Relaxed structures from a DFT study of interstitial Li at the intrinsic stacking fault on (111) in BN (F-43m)

They can include metastable forms and reference structures, such as a clean host or a free molecule. Learned potentials proposed many of the starting structures, and made any amorphous part.

A guest at one site (B132LiN132, charge +1), relaxed in r2SCAN:
265
Lattice="7.6573 -4.4209 0 0 8.8419 0 0 0 22.9619" pbc="T T T"
N 3.828 -2.21 1.537
N 6.381 -2.21 1.538
N 0 0 1.537
N 2.552 0 1.537
N 5.105 0 1.537
N 1.276 2.211 1.537
N 3.829 2.211 1.538
N 6.381 2.211 1.537
N 0 4.421 1.537
N 2.552 4.421 1.537
N 5.105 4.421 1.537
N 1.276 6.632 1.538
B 5.104 -2.947 2.051
B 1.276 -0.737 2.051
B 3.828 -0.736 2.051
B 6.381 -0.736 2.051
B 0 1.474 2.051
B 2.552 1.474 2.051
B 5.105 1.474 2.051
B 1.276 3.684 2.051
B 3.829 3.685 2.051
B 6.381 3.685 2.051
B 0 5.895 2.051
B 2.552 5.895 2.051
N 5.104 -2.946 3.622
N 1.276 -0.737 3.622
N 3.828 -0.736 3.621
N 6.38 -0.736 3.622
N 0 1.474 3.622
N 2.553 1.474 3.622
N 5.105 1.474 3.622
N 1.276 3.683 3.621
N 3.829 3.685 3.622
N 6.382 3.685 3.621
N 0 5.894 3.622
N 2.552 5.894 3.622
B 6.38 -3.683 4.132
B 2.552 -1.474 4.132
B 5.102 -1.472 4.132
B 7.656 -1.473 4.132
B 1.276 0.737 4.132
B 3.83 0.738 4.132
B 6.381 0.737 4.135
B 2.553 2.948 4.132
B 5.107 2.949 4.132
B 1.276 5.155 4.132
B 3.829 5.158 4.135
B 0 7.367 4.132
N 6.379 -3.682 5.706
N 5.1 -1.471 5.705
N 7.655 -1.473 5.706
N 1.276 0.737 5.708
N 3.83 0.739 5.706
N 6.381 0.737 5.709
N 2.555 2.948 5.706
N 5.109 2.95 5.705
N 1.276 5.153 5.705
N 3.829 5.158 5.709
N 0.001 7.366 5.706
N 2.552 7.366 5.706
B 6.371 -2.204 6.205
B 2.556 -0.002 6.21
B 5.106 0.002 6.223
B 7.655 0 6.223
B 1.276 2.215 6.21
B 3.839 2.217 6.205
B 6.382 2.209 6.223
B 2.554 4.421 6.223
B 5.104 4.423 6.223
B 7.654 4.419 6.21
B 1.276 6.62 6.205
B 3.827 6.63 6.223
N 6.347 -2.191 7.783
N 2.566 -0.008 7.785
N 5.104 0.005 7.798
N 7.653 -0.003 7.798
N 1.276 2.227 7.785
N 3.862 2.23 7.783
N 6.386 2.209 7.798
N 2.556 4.418 7.798
N 5.105 4.426 7.798
N 7.643 4.413 7.785
N 1.276 6.593 7.783
N 3.824 6.63 7.798
B 7.552 -2.886 8.275
B 3.839 -0.743 8.322
B 6.372 -0.72 8.322
B 2.658 1.535 8.275
B 5.124 1.473 8.322
B 7.647 1.458 8.322
B 1.276 3.697 8.322
B 3.838 3.701 8.322
B 6.37 3.678 8.322
B 2.562 5.879 8.322
B 5.086 5.894 8.322
B 1.276 7.983 8.275
Li 1.276 0.737 8.848
N 5.101 -2.946 9.884
N 7.641 -2.938 9.896
N 3.828 -0.736 9.885
N 6.379 -0.734 9.884
N 2.568 1.483 9.896
N 5.108 1.475 9.884
N 7.656 1.471 9.884
N 1.276 3.684 9.885
N 3.831 3.687 9.884
N 6.381 3.685 9.885
N 2.553 5.892 9.884
N 1.276 8.087 9.896
B 5.105 -1.473 10.418
B 7.652 -1.46 10.423
B 3.843 0.735 10.423
B 6.381 0.737 10.418
B 5.105 2.948 10.418
B 7.648 2.937 10.423
B 2.557 2.961 10.423
B 1.276 5.158 10.418
B 3.829 5.158 10.418
B 6.367 5.156 10.423
B 2.562 7.358 10.423
B 1.276 0.737 10.546
N 6.379 -3.684 11.989
N 2.553 -1.475 11.989
N 5.104 -1.473 11.986
N 7.656 -1.472 11.989
N 1.276 0.737 12.025
N 3.83 0.737 11.989
N 6.381 0.737 11.986
N 2.553 2.949 11.989
N 5.105 2.948 11.986
N 1.276 5.158 11.986
N 3.829 5.158 11.986
N -0.001 7.367 11.989
B 5.102 -2.946 12.523
B 7.643 -2.939 12.538
B 3.831 -0.738 12.524
B 6.379 -0.734 12.523
B 2.566 1.482 12.538
B 5.108 1.475 12.523
B 1.276 3.687 12.524
B 3.831 3.687 12.523
B 6.379 3.683 12.524
B -0.001 5.892 12.523
B 2.553 5.892 12.523
B 1.276 8.089 12.538
N 5.104 -2.947 14.088
N 7.654 -2.945 14.092
N 3.829 -0.737 14.088
N 6.38 -0.736 14.088
N 2.555 1.476 14.092
N 5.106 1.474 14.088
N 1.276 3.685 14.088
N 3.829 3.685 14.088
N 6.381 3.684 14.088
N 0 5.894 14.088
N 2.553 5.894 14.088
N 1.276 8.102 14.092
B 2.554 -1.475 14.619
B 5.105 -1.473 14.617
B 7.656 -1.471 14.619
B 1.276 0.737 14.62
B 3.831 0.737 14.619
B 6.381 0.737 14.617
B 5.105 2.948 14.617
B 7.655 2.946 14.619
B 2.553 2.95 14.619
B 1.276 5.158 14.617
B 3.829 5.158 14.617
B 6.378 5.158 14.619
N 6.38 -3.684 16.172
N 2.553 -1.474 16.172
N 5.105 -1.473 16.171
N 1.276 0.737 16.171
N 3.829 0.737 16.172
N 6.381 0.737 16.171
N 0 2.948 16.172
N 2.553 2.948 16.172
N 5.105 2.948 16.171
N 1.276 5.158 16.171
N 3.829 5.158 16.171
N -0.001 7.368 16.172
B 3.829 -2.21 16.695
B 6.381 -2.21 16.695
B -0.001 0 16.695
B 2.553 0 16.695
B 5.105 0 16.695
B 1.276 2.212 16.695
B 3.829 2.211 16.695
B 6.381 2.21 16.695
B 0 4.422 16.695
B 2.552 4.422 16.695
B 5.104 4.421 16.695
B 1.276 6.631 16.695
N 3.829 -2.21 18.252
N 6.381 -2.21 18.252
N 0 0 18.252
N 2.552 0 18.252
N 5.105 0 18.252
N 1.276 2.211 18.252
N 3.829 2.211 18.252
N 6.381 2.211 18.252
N 0 4.421 18.252
N 2.552 4.421 18.252
N 5.105 4.421 18.252
N 1.276 6.632 18.252
B 5.105 -2.947 18.774
B 1.276 -0.737 18.773
B 3.829 -0.737 18.773
B 6.381 -0.736 18.774
B 0 1.474 18.773
B 2.552 1.474 18.773
B 5.105 1.474 18.774
B 1.276 3.685 18.773
B 3.829 3.684 18.774
B 6.381 3.684 18.773
B 0 5.895 18.774
B 2.552 5.895 18.774
N 5.105 -2.947 20.334
N 1.276 -0.736 20.334
N 3.829 -0.736 20.334
N 6.381 -0.737 20.334
N 0 1.474 20.334
N 2.552 1.474 20.334
N 5.105 1.474 20.334
N 1.276 3.684 20.334
N 3.829 3.684 20.334
N 6.381 3.684 20.334
N 0 5.895 20.334
N 2.552 5.895 20.334
B 6.381 -3.684 20.852
B 2.552 -1.473 20.852
B 5.105 -1.473 20.853
B 1.276 0.737 20.852
B 3.829 0.737 20.852
B 6.381 0.737 20.853
B 0 2.948 20.852
B 2.552 2.948 20.852
B 5.105 2.948 20.853
B 1.276 5.158 20.853
B 3.829 5.158 20.853
B 0 7.369 20.852
N 6.381 -3.684 22.416
N 2.552 -1.473 22.416
N 5.105 -1.473 22.416
N 1.276 0.737 22.416
N 3.829 0.737 22.416
N 6.381 0.737 22.416
N 0 2.948 22.416
N 2.552 2.948 22.416
N 5.105 2.948 22.416
N 1.276 5.158 22.416
N 3.829 5.158 22.416
N 0 7.369 22.416
B 3.828 -2.21 22.932
B 6.381 -2.21 22.932
B 0 0 22.932
B 2.552 0 22.932
B 5.105 0 22.932
B 1.276 2.211 22.932
B 3.829 2.211 22.932
B 6.381 2.211 22.932
B 0 4.421 22.932
B 2.552 4.421 22.932
B 5.105 4.421 22.932
B 1.276 6.632 22.932
